Relaxed structures from a DFT study of Mo(C6H6)(CO) adsorbed on Mo(110) precovered with 8.0 O per nm²

They can include metastable forms and reference structures, such as a clean host or a free molecule. Learned potentials proposed many of the starting structures, and made any amorphous part.

A slab (C7H6Mo65O10), relaxed in rev-vdW-DF2 with the first 32 atoms held:
88
Lattice="10.9074 0 0 -3.6358 10.2836 0 0 0 25" pbc="T T F"
Mo 0 0 6
Mo 2.727 0 6
Mo 5.454 0 6
Mo 8.181 0 6
Mo -0.909 2.571 6
Mo 1.818 2.571 6
Mo 4.545 2.571 6
Mo 7.272 2.571 6
Mo -1.818 5.142 6
Mo 0.909 5.142 6
Mo 3.636 5.142 6
Mo 6.363 5.142 6
Mo -2.727 7.713 6
Mo 0 7.713 6
Mo 2.727 7.713 6
Mo 5.454 7.713 6
Mo 0.909 1.285 8.226
Mo 3.636 1.285 8.226
Mo 6.363 1.285 8.226
Mo 9.089 1.285 8.226
Mo 0 3.856 8.226
Mo 2.727 3.856 8.226
Mo 5.454 3.856 8.226
Mo 8.181 3.856 8.226
Mo -0.909 6.427 8.226
Mo 1.818 6.427 8.226
Mo 4.545 6.427 8.226
Mo 7.272 6.427 8.226
Mo -1.818 8.998 8.226
Mo 0.909 8.998 8.226
Mo 3.636 8.998 8.226
Mo 6.363 8.998 8.226
Mo 2.737 0.01 10.436
Mo 5.452 0.028 10.416
Mo 9.056 5.136 10.396
Mo 0.005 7.738 10.444
Mo 1.796 2.587 10.517
Mo 4.539 2.569 10.478
Mo 7.249 2.579 10.462
Mo 9.986 2.567 10.479
Mo 6.313 5.135 10.476
Mo 0.89 5.159 10.505
Mo 3.607 5.158 10.465
Mo 2.698 7.743 10.472
Mo 5.458 7.703 10.494
Mo 8.162 7.714 10.481
Mo -3.627 10.278 10.462
Mo 4.564 10.273 10.464
Mo 3.642 1.346 12.649
Mo 8.13 3.86 12.6
Mo -1.072 6.37 12.551
Mo -1.744 9.048 12.605
Mo 3.657 9.049 12.57
Mo 0.942 1.254 12.74
Mo 6.389 1.306 12.702
Mo 9.133 1.313 12.664
Mo -0.161 3.89 12.728
Mo 2.651 3.905 12.679
Mo 7.249 6.339 12.716
Mo 4.406 6.502 12.705
Mo 0.924 9.083 12.717
Mo 5.281 3.91 12.8
Mo 1.771 6.436 12.777
Mo 6.381 9.016 12.805
O 7.802 2.319 13.84
O -0.406 2.208 13.902
O 5.022 2.25 13.885
O 2.356 2.256 13.871
O 1.28 4.806 13.895
O 5.751 5.505 13.895
O 4.887 8.126 13.884
O 2.387 9.945 13.869
C -0.487 7.723 14.037
O -3.053 9.722 14.092
O 0.807 7.706 14.388
Mo -2.405 7.845 14.789
H 7.43 5.014 15.634
C 7.77 5.982 15.996
H 5.779 6.868 16.002
H -1.036 5.408 16.104
C -1.766 6.189 16.321
C 6.827 7.018 16.256
C 7.274 8.266 16.737
C -1.327 7.441 16.815
H 6.564 9.09 16.827
H -0.263 7.61 16.984
C -2.251 8.499 17.003
H -1.909 9.479 17.334

A slab (C7H6Mo65O10), relaxed in rev-vdW-DF2 with the first 32 atoms held:
88
Lattice="10.9074 0 0 -3.6358 10.2836 0 0 0 25" pbc="T T F"
Mo 0 0 6
Mo 2.727 0 6
Mo 5.454 0 6
Mo 8.181 0 6
Mo -0.909 2.571 6
Mo 1.818 2.571 6
Mo 4.545 2.571 6
Mo 7.272 2.571 6
Mo -1.818 5.142 6
Mo 0.909 5.142 6
Mo 3.636 5.142 6
Mo 6.363 5.142 6
Mo -2.727 7.713 6
Mo 0 7.713 6
Mo 2.727 7.713 6
Mo 5.454 7.713 6
Mo 0.909 1.285 8.226
Mo 3.636 1.285 8.226
Mo 6.363 1.285 8.226
Mo 9.089 1.285 8.226
Mo 0 3.856 8.226
Mo 2.727 3.856 8.226
Mo 5.454 3.856 8.226
Mo 8.181 3.856 8.226
Mo -0.909 6.427 8.226
Mo 1.818 6.427 8.226
Mo 4.545 6.427 8.226
Mo 7.272 6.427 8.226
Mo -1.818 8.998 8.226
Mo 0.909 8.998 8.226
Mo 3.636 8.998 8.226
Mo 6.363 8.998 8.226
Mo 2.721 0.014 10.441
Mo 9.056 5.126 10.415
Mo 6.331 5.15 10.419
Mo 5.435 7.738 10.448
Mo 8.17 7.709 10.419
Mo 5.472 0.009 10.458
Mo 8.17 0.012 10.464
Mo 10.882 0.011 10.453
Mo 1.786 2.588 10.508
Mo 4.53 2.578 10.495
Mo 7.278 2.572 10.463
Mo 9.981 2.578 10.478
Mo 0.883 5.16 10.49
Mo 3.594 5.174 10.499
Mo 0.004 7.738 10.454
Mo 2.691 7.734 10.52
Mo -1.08 6.417 12.513
Mo 8.04 3.873 12.611
Mo 7.174 6.427 12.632
Mo 6.401 8.979 12.624
Mo -1.853 9.124 12.626
Mo 6.342 1.286 12.714
Mo 0.938 1.36 12.695
Mo 3.612 1.375 12.668
Mo 5.368 3.857 12.662
Mo -0.127 3.969 12.747
Mo 4.475 6.371 12.664
Mo 9.126 1.265 12.756
Mo 2.606 3.991 12.755
Mo 3.671 8.976 12.754
Mo 0.813 9.118 12.753
Mo 1.667 6.534 12.895
O 7.755 2.306 13.849
O 5.007 2.247 13.874
O -0.425 2.294 13.892
O 2.308 2.266 13.891
O 4.123 4.784 13.917
O 3.247 7.349 13.937
O 5.148 9.867 13.911
O 2.296 9.976 13.883
O 1.253 4.856 13.979
C -0.619 7.823 14.087
O 0.662 7.821 14.462
Mo -2.581 7.701 14.65
H 5.295 7.379 15.63
H 6.621 5.26 15.806
C 6.33 7.41 15.974
C 7.083 6.215 16.06
H 6.351 9.577 16.163
C 6.926 8.66 16.29
H -1.877 5.351 16.548
C 8.437 6.264 16.505
C -2.643 8.702 16.765
C -1.897 7.503 16.889
H -2.179 9.66 16.999
H -0.857 7.541 17.211

A slab (C7H6Mo65O10), relaxed in rev-vdW-DF2 with the first 32 atoms held:
88
Lattice="10.9074 0 0 -3.6358 10.2836 0 0 0 25" pbc="T T F"
Mo 0 0 6
Mo 2.727 0 6
Mo 5.454 0 6
Mo 8.181 0 6
Mo -0.909 2.571 6
Mo 1.818 2.571 6
Mo 4.545 2.571 6
Mo 7.272 2.571 6
Mo -1.818 5.142 6
Mo 0.909 5.142 6
Mo 3.636 5.142 6
Mo 6.363 5.142 6
Mo -2.727 7.713 6
Mo 0 7.713 6
Mo 2.727 7.713 6
Mo 5.454 7.713 6
Mo 0.909 1.285 8.226
Mo 3.636 1.285 8.226
Mo 6.363 1.285 8.226
Mo 9.089 1.285 8.226
Mo 0 3.856 8.226
Mo 2.727 3.856 8.226
Mo 5.454 3.856 8.226
Mo 8.181 3.856 8.226
Mo -0.909 6.427 8.226
Mo 1.818 6.427 8.226
Mo 4.545 6.427 8.226
Mo 7.272 6.427 8.226
Mo -1.818 8.998 8.226
Mo 0.909 8.998 8.226
Mo 3.636 8.998 8.226
Mo 6.363 8.998 8.226
Mo 2.743 0.022 10.442
Mo 5.456 0.03 10.423
Mo 9.041 5.123 10.399
Mo -0.002 7.743 10.438
Mo 1.795 2.586 10.512
Mo 4.536 2.586 10.497
Mo 7.263 2.577 10.457
Mo 9.988 2.561 10.481
Mo 0.886 5.15 10.497
Mo 3.598 5.166 10.493
Mo 6.312 5.161 10.453
Mo 2.711 7.725 10.504
Mo 5.444 7.724 10.457
Mo 8.151 7.73 10.476
Mo -3.627 10.28 10.458
Mo 4.561 10.273 10.467
Mo -1.095 6.367 12.535
Mo 8.052 3.894 12.614
Mo 3.651 9.025 12.564
Mo -1.754 9.066 12.607
Mo 0.952 1.296 12.744
Mo 6.412 1.282 12.73
Mo 9.128 1.332 12.659
Mo 3.648 1.378 12.667
Mo -0.137 3.915 12.736
Mo 5.343 3.881 12.666
Mo 7.217 6.378 12.652
Mo 0.914 9.105 12.737
Mo 2.613 3.921 12.759
Mo 4.477 6.438 12.77
Mo 1.636 6.465 12.775
Mo 6.354 9.019 12.785
O 7.804 2.325 13.846
O -0.423 2.247 13.894
O 2.346 2.227 13.925
O 5.061 2.246 13.873
O 1.257 4.848 13.947
O 4.08 4.841 13.931
O 4.891 8.076 13.902
O 2.381 9.937 13.887
C -0.534 7.725 14.01
O -3.08 9.748 14.072
O 0.757 7.739 14.394
Mo -2.498 7.826 14.736
H 6.326 5.551 15.482
H 8.737 4.844 15.695
C 7.075 6.252 15.852
C 8.428 5.836 16.028
H 5.655 7.871 16.181
C 6.684 7.542 16.322
C -1.52 6.736 16.538
H -0.471 6.441 16.576
C 7.643 8.421 16.878
C -1.901 8.051 16.956
H 7.343 9.434 17.151
H -1.153 8.745 17.337

A slab (C7H6Mo65O10), relaxed in rev-vdW-DF2 with the first 32 atoms held:
88
Lattice="10.9074 0 0 -3.6358 10.2836 0 0 0 25" pbc="T T F"
Mo 0 0 6
Mo 2.727 0 6
Mo 5.454 0 6
Mo 8.181 0 6
Mo -0.909 2.571 6
Mo 1.818 2.571 6
Mo 4.545 2.571 6
Mo 7.272 2.571 6
Mo -1.818 5.142 6
Mo 0.909 5.142 6
Mo 3.636 5.142 6
Mo 6.363 5.142 6
Mo -2.727 7.713 6
Mo 0 7.713 6
Mo 2.727 7.713 6
Mo 5.454 7.713 6
Mo 0.909 1.285 8.226
Mo 3.636 1.285 8.226
Mo 6.363 1.285 8.226
Mo 9.089 1.285 8.226
Mo 0 3.856 8.226
Mo 2.727 3.856 8.226
Mo 5.454 3.856 8.226
Mo 8.181 3.856 8.226
Mo -0.909 6.427 8.226
Mo 1.818 6.427 8.226
Mo 4.545 6.427 8.226
Mo 7.272 6.427 8.226
Mo -1.818 8.998 8.226
Mo 0.909 8.998 8.226
Mo 3.636 8.998 8.226
Mo 6.363 8.998 8.226
Mo 8.189 0.003 10.413
Mo 7.269 2.586 10.412
Mo 0.936 5.125 10.444
Mo 9.055 5.123 10.412
Mo 6.351 5.151 10.388
Mo 5.469 7.71 10.409
Mo 5.468 0.027 10.475
Mo -0.895 2.564 10.486
Mo 1.841 2.583 10.53
Mo 4.553 2.579 10.502
Mo 3.65 5.158 10.487
Mo 0.006 7.728 10.46
Mo 2.724 7.718 10.531
Mo 8.177 7.712 10.478
Mo -3.621 10.269 10.52
Mo -0.922 10.281 10.521
Mo -0.883 6.328 12.495
Mo 6.414 1.202 12.636
Mo 8.095 3.937 12.573
Mo 4.621 6.322 12.641
Mo 7.223 6.462 12.626
Mo 0.952 1.27 12.741
Mo 9.021 1.356 12.653
Mo 5.485 3.765 12.658
Mo -0.08 3.875 12.683
Mo 3.755 8.904 12.681
Mo 0.908 9.054 12.719
Mo 6.294 9.113 12.675
Mo 3.617 1.146 12.829
Mo 2.602 3.951 12.811
Mo 1.815 6.427 12.787
Mo -1.737 8.912 12.915
O 5.018 2.139 13.842
O 9.356 3.007 13.83
O 2.436 9.909 13.844
O 10.311 0.44 13.873
O 1.258 3.004 13.933
O 4.155 4.714 13.865
O 3.345 7.284 13.854
O 2.216 0.359 14.025
O 7.465 8.092 13.996
C -0.334 7.599 14.155
O 0.965 7.708 14.401
Mo -2.054 6.953 14.917
H 7.885 3.991 15.614
H -0.552 4.356 15.805
C 8.267 4.926 16.023
C -1.242 5.127 16.149
H 6.303 5.82 16.292
C 7.375 5.941 16.46
C -0.753 6.341 16.706
H 0.322 6.52 16.742
C 7.866 7.138 17.052
C -1.651 7.346 17.179
H 7.168 7.923 17.345
H -1.265 8.272 17.604

A slab (Mo64O9), relaxed in rev-vdW-DF2 with the first 32 atoms held:
73
Lattice="10.9074 0 0 -3.6358 10.2836 0 0 0 25" pbc="T T F"
Mo 0 0 6
Mo 2.727 0 6
Mo 5.454 0 6
Mo 8.181 0 6
Mo -0.909 2.571 6
Mo 1.818 2.571 6
Mo 4.545 2.571 6
Mo 7.272 2.571 6
Mo -1.818 5.142 6
Mo 0.909 5.142 6
Mo 3.636 5.142 6
Mo 6.363 5.142 6
Mo -2.727 7.713 6
Mo 0 7.713 6
Mo 2.727 7.713 6
Mo 5.454 7.713 6
Mo 0.909 1.285 8.226
Mo 3.636 1.285 8.226
Mo 6.363 1.285 8.226
Mo 9.089 1.285 8.226
Mo 0 3.856 8.226
Mo 2.727 3.856 8.226
Mo 5.454 3.856 8.226
Mo 8.181 3.856 8.226
Mo -0.909 6.427 8.226
Mo 1.818 6.427 8.226
Mo 4.545 6.427 8.226
Mo 7.272 6.427 8.226
Mo -1.818 8.998 8.226
Mo 0.909 8.998 8.226
Mo 3.636 8.998 8.226
Mo 6.363 8.998 8.226
Mo 2.706 0.004 10.445
Mo 10.874 0.005 10.45
Mo 6.352 5.16 10.445
Mo 5.438 7.743 10.45
Mo 8.178 7.715 10.429
Mo 8.163 0.012 10.463
Mo 1.784 2.58 10.503
Mo 4.538 2.576 10.49
Mo 7.276 2.574 10.473
Mo 9.972 2.585 10.478
Mo 0.88 5.162 10.482
Mo 3.616 5.171 10.503
Mo 9.073 5.159 10.454
Mo -0.022 7.722 10.454
Mo 2.705 7.733 10.478
Mo 1.816 10.279 10.473
Mo 7.206 6.413 12.572
Mo -1.033 6.515 12.616
Mo 6.399 8.972 12.589
Mo -1.827 9.064 12.571
Mo 0.941 1.329 12.691
Mo 6.346 1.297 12.726
Mo 3.612 1.382 12.677
Mo 5.355 3.845 12.676
Mo 8.032 3.873 12.664
Mo -0.177 3.968 12.722
Mo 2.59 3.953 12.744
Mo 4.514 6.382 12.691
Mo 1.653 6.557 12.722
Mo 0.843 9.132 12.664
Mo 9.121 1.267 12.755
Mo 3.664 8.975 12.755
O 5.008 2.243 13.894
O -0.406 2.297 13.862
O 2.295 2.273 13.888
O 7.766 2.301 13.876
O 4.077 4.792 13.887
O 1.209 4.93 13.879
O 3.153 7.329 13.862
O 5.164 9.846 13.877
O 2.238 9.907 13.876
